Relaxed surfaces of Ta3Fe5Be2 (P4/mbm)

Miller indices refer to the conventional cell with roughly a = 8.8 Å, c = 3.1 Å. A slab's termination, or an adsorbate's site, needn't be the most stable one. Unless it was free, the lattice is the bulk crystal's, which may come from another functional.

A (100) slab (4 Be, 10 Fe and 6 Ta atoms), relaxed in RPBE:
20
Lattice="3.0741 0 0 0 8.8862 0 0 0 23.1681" pbc="T T F"
Fe 1.537 8.047 7.543
Ta 0 6.173 8.004
Be 0 3.313 8.123
Fe 1.537 2.002 9.042
Fe 1.537 4.491 9.15
Ta 0 0.06 9.333
Fe 1.537 6.996 10.019
Be 0 5.468 10.405
Ta 0 2.891 10.918
Fe 1.537 0.55 11.344
Fe 1.537 4.993 11.824
Ta 0 7.334 12.25
Be 0 1.025 12.763
Fe 1.537 2.553 13.149
Ta 0 4.503 13.835
Fe 1.537 0.048 14.018
Fe 1.537 6.445 14.126
Be 0 7.756 15.046
Ta 0 1.73 15.164
Fe 1.537 3.604 15.625

A (100) slab with H added as an adsorbate (8 Be, 20 Fe, 1 H and 12 Ta atoms), relaxed in RPBE with the first 24 atoms held:
41
Lattice="6.1482 0 0 0 8.8862 0 0 0 23.1681" pbc="T T F"
Fe 1.537 8.047 6.293
Fe 4.611 8.047 6.293
Ta 0 6.173 6.754
Ta 3.074 6.173 6.754
Be 0 3.313 6.873
Be 3.074 3.313 6.873
Fe 1.537 2.002 7.792
Fe 4.611 2.002 7.792
Fe 1.537 4.491 7.9
Fe 4.611 4.491 7.9
Ta 0 0.06 8.083
Ta 3.074 0.06 8.083
Fe 1.537 6.996 8.769
Fe 4.611 6.996 8.769
Be 0 5.468 9.155
Be 3.074 5.468 9.155
Ta 0 2.891 9.668
Ta 3.074 2.891 9.668
Fe 1.537 0.55 10.094
Fe 4.611 0.55 10.094
Fe 1.537 4.993 10.574
Fe 4.611 4.993 10.574
Ta 0 7.334 11
Ta 3.074 7.334 11
Be 0 1.024 11.518
Be 3.074 1.025 11.518
Fe 4.611 2.545 11.895
Fe 1.537 2.553 11.918
Ta 3.081 4.51 12.576
Ta 6.141 4.51 12.576
Fe 1.537 0.03 12.746
Fe 4.611 0.041 12.768
Fe 1.537 6.421 12.912
Fe 4.611 6.444 12.883
Be 0.008 7.757 13.798
Be 3.066 7.758 13.798
Ta 3.084 1.737 13.919
Ta 6.139 1.737 13.919
Fe 4.611 3.632 14.372
Fe 1.536 3.671 14.39
H 1.537 2.239 15.31

A (100) slab with H added as an adsorbate (8 Be, 20 Fe, 1 H and 12 Ta atoms), relaxed in RPBE with the first 24 atoms held:
41
Lattice="6.1482 0 0 0 8.8862 0 0 0 23.1681" pbc="T T F"
Fe 1.537 8.047 6.293
Fe 4.611 8.047 6.293
Ta 0 6.173 6.754
Ta 3.074 6.173 6.754
Be 0 3.313 6.873
Be 3.074 3.313 6.873
Fe 1.537 2.002 7.792
Fe 4.611 2.002 7.792
Fe 1.537 4.491 7.9
Fe 4.611 4.491 7.9
Ta 0 0.06 8.083
Ta 3.074 0.06 8.083
Fe 1.537 6.996 8.769
Fe 4.611 6.996 8.769
Be 0 5.468 9.155
Be 3.074 5.468 9.155
Ta 0 2.891 9.668
Ta 3.074 2.891 9.668
Fe 1.537 0.55 10.094
Fe 4.611 0.55 10.094
Fe 1.537 4.993 10.574
Fe 4.611 4.993 10.574
Ta 0 7.334 11
Ta 3.074 7.334 11
Be 0 1.026 11.516
Be 3.074 1.03 11.516
Fe 1.538 2.555 11.912
Fe 4.61 2.555 11.912
Ta 0 4.495 12.582
Ta 3.075 4.516 12.583
Fe 1.548 0.037 12.759
Fe 4.601 0.036 12.759
Fe 1.532 6.438 12.88
Fe 4.616 6.438 12.88
Be 3.074 7.749 13.797
Be 0 7.759 13.788
Ta 3.076 1.749 13.924
Ta 6.146 1.693 13.925
Fe 1.496 3.589 14.425
Fe 4.652 3.591 14.426
H 0 3.178 15.364

A (100) slab with H added as an adsorbate (8 Be, 20 Fe, 1 H and 12 Ta atoms), relaxed in RPBE with the first 24 atoms held:
41
Lattice="6.1482 0 0 0 8.8862 0 0 0 23.1681" pbc="T T F"
Fe 1.537 8.047 6.293
Fe 4.611 8.047 6.293
Ta 0 6.173 6.754
Ta 3.074 6.173 6.754
Be 0 3.313 6.873
Be 3.074 3.313 6.873
Fe 1.537 2.002 7.792
Fe 4.611 2.002 7.792
Fe 1.537 4.491 7.9
Fe 4.611 4.491 7.9
Ta 0 0.06 8.083
Ta 3.074 0.06 8.083
Fe 1.537 6.996 8.769
Fe 4.611 6.996 8.769
Be 0 5.468 9.155
Be 3.074 5.468 9.155
Ta 0 2.891 9.668
Ta 3.074 2.891 9.668
Fe 1.537 0.55 10.094
Fe 4.611 0.55 10.094
Fe 1.537 4.993 10.574
Fe 4.611 4.993 10.574
Ta 0 7.334 11
Ta 3.074 7.334 11
Be 3.09 1.02 11.504
Be 6.133 1.019 11.504
Fe 4.613 2.541 11.893
Fe 1.537 2.551 11.875
Ta 3.084 4.485 12.575
Ta 6.141 4.488 12.577
Fe 1.537 0.081 12.696
Fe 4.61 0.008 12.79
Fe 4.611 6.454 12.888
Fe 1.542 6.374 12.979
Be 0.114 7.725 13.829
Be 2.958 7.725 13.837
Ta 0.009 1.702 13.903
Ta 3.065 1.703 13.902
Fe 1.538 3.595 14.358
Fe 4.612 3.578 14.374
H 1.578 6.832 14.501

A (100) slab with N added as an adsorbate (8 Be, 20 Fe, 1 N and 12 Ta atoms), relaxed in RPBE with the first 24 atoms held:
41
Lattice="6.1482 0 0 0 8.8862 0 0 0 23.1681" pbc="T T F"
Fe 1.537 8.047 6.293
Fe 4.611 8.047 6.293
Ta 0 6.173 6.754
Ta 3.074 6.173 6.754
Be 0 3.313 6.873
Be 3.074 3.313 6.873
Fe 1.537 2.002 7.792
Fe 4.611 2.002 7.792
Fe 1.537 4.491 7.9
Fe 4.611 4.491 7.9
Ta 0 0.06 8.083
Ta 3.074 0.06 8.083
Fe 1.537 6.996 8.769
Fe 4.611 6.996 8.769
Be 0 5.468 9.155
Be 3.074 5.468 9.155
Ta 0 2.891 9.668
Ta 3.074 2.891 9.668
Fe 1.537 0.55 10.094
Fe 4.611 0.55 10.094
Fe 1.537 4.993 10.574
Fe 4.611 4.993 10.574
Ta 0 7.334 11
Ta 3.074 7.334 11
Be 3.079 1.01 11.521
Be 6.143 1.01 11.521
Fe 4.611 2.547 11.903
Fe 1.537 2.551 11.895
Ta 0 4.527 12.571
Ta 3.074 4.527 12.571
Fe 4.611 0.014 12.804
Fe 1.537 0.067 12.752
Fe 1.537 6.451 12.901
Fe 4.611 6.483 12.866
Ta 3.085 1.76 13.905
Ta 6.138 1.76 13.905
Be 3.081 7.742 14.009
Be 6.142 7.742 14.009
N 1.537 7.741 14.344
Fe 1.537 3.616 14.374
Fe 4.611 3.615 14.375

A (100) slab with N added as an adsorbate (8 Be, 20 Fe, 1 N and 12 Ta atoms), relaxed in RPBE with the first 24 atoms held:
41
Lattice="6.1482 0 0 0 8.8862 0 0 0 23.1681" pbc="T T F"
Fe 1.537 8.047 6.293
Fe 4.611 8.047 6.293
Ta 0 6.173 6.754
Ta 3.074 6.173 6.754
Be 0 3.313 6.873
Be 3.074 3.313 6.873
Fe 1.537 2.002 7.792
Fe 4.611 2.002 7.792
Fe 1.537 4.491 7.9
Fe 4.611 4.491 7.9
Ta 0 0.06 8.083
Ta 3.074 0.06 8.083
Fe 1.537 6.996 8.769
Fe 4.611 6.996 8.769
Be 0 5.468 9.155
Be 3.074 5.468 9.155
Ta 0 2.891 9.668
Ta 3.074 2.891 9.668
Fe 1.537 0.55 10.094
Fe 4.611 0.55 10.094
Fe 1.537 4.993 10.574
Fe 4.611 4.993 10.574
Ta 0 7.334 11
Ta 3.074 7.334 11
Be 0 1.038 11.514
Be 3.074 1.028 11.51
Fe 1.534 2.56 11.963
Fe 4.614 2.56 11.963
Ta 3.074 4.519 12.529
Ta 0 4.528 12.66
Fe 1.525 0.03 12.763
Fe 4.623 0.03 12.763
Fe 1.539 6.457 12.868
Fe 4.609 6.457 12.868
Be 3.074 7.739 13.792
Be 0 7.76 13.81
Ta 3.074 1.635 13.915
Ta 0 1.68 13.926
Fe 1.803 3.641 14.479
Fe 4.345 3.641 14.479
N 0 3.665 14.709

A (100) slab with N added as an adsorbate (8 Be, 20 Fe, 1 N and 12 Ta atoms), relaxed in RPBE with the first 24 atoms held:
41
Lattice="6.1482 0 0 0 8.8862 0 0 0 23.1681" pbc="T T F"
Fe 1.537 8.047 6.293
Fe 4.611 8.047 6.293
Ta 0 6.173 6.754
Ta 3.074 6.173 6.754
Be 0 3.313 6.873
Be 3.074 3.313 6.873
Fe 1.537 2.002 7.792
Fe 4.611 2.002 7.792
Fe 1.537 4.491 7.9
Fe 4.611 4.491 7.9
Ta 0 0.06 8.083
Ta 3.074 0.06 8.083
Fe 1.537 6.996 8.769
Fe 4.611 6.996 8.769
Be 0 5.468 9.155
Be 3.074 5.468 9.155
Ta 0 2.891 9.668
Ta 3.074 2.891 9.668
Fe 1.537 0.55 10.094
Fe 4.611 0.55 10.094
Fe 1.537 4.993 10.574
Fe 4.611 4.993 10.574
Ta 0 7.334 11
Ta 3.074 7.334 11
Be 3.105 1.039 11.527
Be 6.118 1.039 11.527
Fe 1.537 2.557 11.923
Fe 4.611 2.561 11.905
Fe 1.537 8.884 12.527
Ta 3.09 4.515 12.598
Ta 6.132 4.515 12.598
Fe 4.611 8.878 12.824
Fe 1.537 6.402 12.878
Fe 4.611 6.569 12.959
Ta 0.036 1.689 13.965
Ta 3.038 1.689 13.965
Be 0.351 7.936 14.1
Be 2.723 7.936 14.1
Fe 4.611 3.617 14.417
Fe 1.537 3.688 14.364
N 1.537 0.246 14.57
